Relaxed surfaces of TiSc2N3 (I4/mmm)

Miller indices refer to the conventional cell with roughly a = 3.1 Å, c = 13.3 Å. A slab's termination, or an adsorbate's site, needn't be the most stable one. Unless it was free, the lattice is the bulk crystal's, which may come from another functional.

A (001) slab (6 N, 4 Sc and 2 Ti atoms), relaxed in RPBE:
12
Lattice="3.1497 0 0 0 3.1497 0 0 0 25.9264" pbc="T T F"
Sc 0 0 7.51
N 1.575 1.575 7.505
N 0 0 9.625
Ti 1.575 1.575 9.656
Sc 0 0 11.832
N 1.575 1.575 11.783
N 0 0 14.143
Sc 1.575 1.575 14.095
Ti 0 0 16.271
N 1.575 1.575 16.301
N 0 0 18.422
Sc 1.575 1.575 18.416

A (001) slab with O added as an adsorbate (24 N, 1 O, 16 Sc and 8 Ti atoms), relaxed in RPBE with the first 24 atoms held:
49
Lattice="6.2994 0 0 0 6.2994 0 0 0 25.9264" pbc="T T F"
Sc 0 0 6.26
Sc 3.15 0 6.26
N 1.575 1.575 6.255
N 4.725 1.575 6.255
Sc 0 3.15 6.26
Sc 3.15 3.15 6.26
N 1.575 4.725 6.255
N 4.725 4.725 6.255
N 0 0 8.375
N 3.15 0 8.375
Ti 1.575 1.575 8.406
Ti 4.725 1.575 8.406
N 0 3.15 8.375
N 3.15 3.15 8.375
Ti 1.575 4.725 8.406
Ti 4.725 4.725 8.406
N 1.575 1.575 10.533
N 4.725 1.575 10.533
N 1.575 4.725 10.533
N 4.725 4.725 10.533
Sc 0 0 10.582
Sc 3.15 0 10.582
Sc 0 3.15 10.582
Sc 3.15 3.15 10.582
Sc 1.575 1.581 12.827
Sc 1.575 4.719 12.827
N 0 0 12.886
N 3.15 0 12.886
Sc 4.725 1.579 12.875
N 0.007 3.15 12.91
N 3.142 3.15 12.91
Sc 4.725 4.721 12.875
Ti 0.078 0 15.07
Ti 3.071 0 15.07
N 1.575 1.575 15.072
N 4.725 1.619 15.05
Ti 0.074 3.15 15.119
Ti 3.075 3.15 15.119
N 1.575 4.725 15.072
N 4.725 4.68 15.05
N 3.261 0 16.97
N 6.188 0 16.97
Sc 4.725 1.583 17.145
Sc 4.725 4.716 17.145
N 3.151 3.15 17.155
N 6.298 3.15 17.155
Sc 1.575 1.44 17.525
Sc 1.575 4.859 17.525
O 1.575 0 18.888

A (001) slab (24 N, 16 Sc and 8 Ti atoms), relaxed in RPBE with the first 24 atoms held:
48
Lattice="6.2994 0 0 0 6.2994 0 0 0 25.9264" pbc="T T F"
Sc 0 0 6.26
Sc 3.15 0 6.26
N 1.575 1.575 6.255
N 4.725 1.575 6.255
Sc 0 3.15 6.26
Sc 3.15 3.15 6.26
N 1.575 4.725 6.255
N 4.725 4.725 6.255
N 0 0 8.375
N 3.15 0 8.375
Ti 1.575 1.575 8.406
Ti 4.725 1.575 8.406
N 0 3.15 8.375
N 3.15 3.15 8.375
Ti 1.575 4.725 8.406
Ti 4.725 4.725 8.406
N 1.575 1.575 10.533
N 4.725 1.575 10.533
N 1.575 4.725 10.533
N 4.725 4.725 10.533
Sc 0 0 10.582
Sc 3.15 0 10.582
Sc 0 3.15 10.582
Sc 3.15 3.15 10.582
N 0 0 12.893
N 3.15 0 12.893
Sc 1.575 1.575 12.852
Sc 4.725 1.574 12.851
N 0 3.15 12.893
N 3.15 3.15 12.893
Sc 1.575 4.724 12.852
Sc 4.725 4.725 12.851
Ti -0.001 0 15.025
Ti 3.15 0 15.025
Ti 0 3.15 15.024
Ti 3.15 3.15 15.024
N 1.575 1.576 15.052
N 4.725 1.574 15.05
N 1.575 4.724 15.052
N 4.725 4.726 15.05
N 0 0 17.171
N 3.15 0 17.171
Sc 1.575 1.575 17.164
Sc 4.725 1.575 17.166
N 0 3.15 17.172
N 3.15 3.15 17.172
Sc 1.575 4.724 17.164
Sc 4.725 4.724 17.166
